Relaxed structures: In0.5625Ga0.4375As/In0.1875Al0.75Ga0.0625As0.875Sb0.125 on InP(001)

Each layer is strained to the substrate's lattice, and an alloy is one quasirandom cell.

Bulk In0.1875Al0.75Ga0.0625As0.875Sb0.125, strained in its (001) plane (12 Al, 14 As, 1 Ga, 3 In and 2 Sb atoms), relaxed in r2SCAN+rVV10:
32
Lattice="8.3226 0 0 0 8.3226 0 0 0 11.4278" pbc="T T T"
Al 4.176 4.176 0.69
Al 8.309 4.189 0.665
Al 4.193 8.303 0.717
In 8.293 8.295 0.693
As 2.078 4.278 2.007
As 6.246 4.184 2.086
As 2.167 8.212 2.12
As 6.16 8.307 2.198
In 2.026 2.119 3.495
Al 6.294 2.101 3.455
Al 6.222 6.228 3.543
Al 2.105 6.209 3.558
As 8.308 6.166 4.884
As 8.202 2.156 4.969
As 4.179 6.257 4.984
Sb 4.263 2.066 5.085
Ga 8.216 4.183 6.368
Al 4.277 4.287 6.443
Al 4.175 8.202 6.547
In 8.301 8.3 6.451
Sb 2.07 4.171 7.852
As 6.247 4.191 7.892
As 2.152 8.301 7.973
As 6.164 8.299 7.997
Al 6.213 2.105 9.298
Al 6.232 6.22 9.313
Al 2.11 2.012 9.371
Al 2.096 6.299 9.392
As 8.298 6.157 10.635
As 8.308 2.161 10.657
As 4.193 6.242 10.74
As 4.179 2.075 10.766

A superlattice of the two layers (18 Al, 45 As, 12 Ga, 18 In and 3 Sb atoms), relaxed in r2SCAN:
96
Lattice="8.3226 0 0 0 8.3226 0 0 0 34.8597" pbc="T T T"
In 8.289 4.207 0.692
In 8.278 8.268 0.745
Ga 4.188 4.293 0.834
In 4.187 8.179 0.845
As 2.137 4.276 2.179
As 6.181 4.213 2.279
As 2.046 8.212 2.33
As 6.261 8.299 2.435
In 2.09 2.135 3.705
Ga 6.228 2.146 3.691
Ga 2.065 6.187 3.709
Ga 6.251 6.198 3.743
As 0.002 6.142 5.096
As 4.154 6.154 5.069
As 4.271 2.18 5.168
As 8.21 2.187 5.154
Ga 4.194 4.202 6.569
Ga 8.286 4.191 6.582
In 4.195 8.294 6.586
In 8.28 8.302 6.605
As 2.083 4.164 7.889
As 6.236 4.265 8.005
As 2.09 0.015 8.101
As 6.223 8.223 8.215
In 6.226 2.143 9.581
In 2.105 2.156 9.577
In 2.1 6.185 9.566
Ga 6.229 6.183 9.567
As 8.217 6.211 10.996
As 0.006 2.098 11.116
As 4.273 6.133 11.069
As 4.164 2.195 11.189
Ga 4.207 4.199 12.597
In 8.288 4.194 12.647
In 4.201 8.292 12.591
In 8.281 8.279 12.605
As 2.206 4.271 14.022
As 6.124 4.156 14.145
As 2.086 8.21 14.122
As 6.234 0.017 14.239
In 2.122 2.112 15.52
Ga 2.138 6.206 15.526
Ga 6.195 6.219 15.521
Ga 6.196 2.116 15.583
As 8.317 6.114 16.797
As 8.24 2.197 16.958
As 4.18 6.248 16.972
As 4.239 2.075 17.091
In 8.308 8.257 18.3
Al 4.193 4.198 18.375
Al 8.292 4.22 18.353
Al 4.19 8.287 18.401
As 2.078 4.292 19.671
As 6.246 4.212 19.783
As 2.154 8.208 19.78
As 6.186 8.287 19.846
In 2.025 2.123 21.149
Al 6.303 2.094 21.104
Al 2.103 6.214 21.228
Al 6.226 6.242 21.234
As 8.203 2.155 22.629
As 8.314 6.167 22.564
Sb 4.268 2.062 22.736
As 4.176 6.262 22.659
Ga 8.217 4.178 24.036
Al 4.277 4.282 24.105
In 8.305 8.303 24.12
Al 4.173 8.206 24.214
Sb 2.071 4.167 25.522
As 6.247 4.188 25.556
As 2.155 8.3 25.642
As 6.163 8.299 25.661
Al 2.109 2.007 27.04
Al 6.214 2.103 26.959
Al 6.232 6.219 26.976
Al 2.094 6.299 27.061
As 8.305 2.146 28.322
As 8.294 6.167 28.307
As 4.182 2.076 28.423
As 4.196 6.234 28.404
Al 8.31 4.181 29.74
Al 4.177 4.167 29.785
Al 4.199 8.304 29.792
In 8.277 8.296 29.819
As 2.067 4.264 31.089
As 6.26 4.166 31.167
As 2.191 8.208 31.199
As 6.124 8.31 31.321
In 2.034 2.103 32.583
Al 6.288 2.113 32.581
Al 2.117 6.204 32.627
Al 6.214 6.199 32.626
As 8.318 6.251 33.916
As 8.218 2.062 34.059
As 4.176 6.13 34.055
Sb 4.246 2.171 34.212
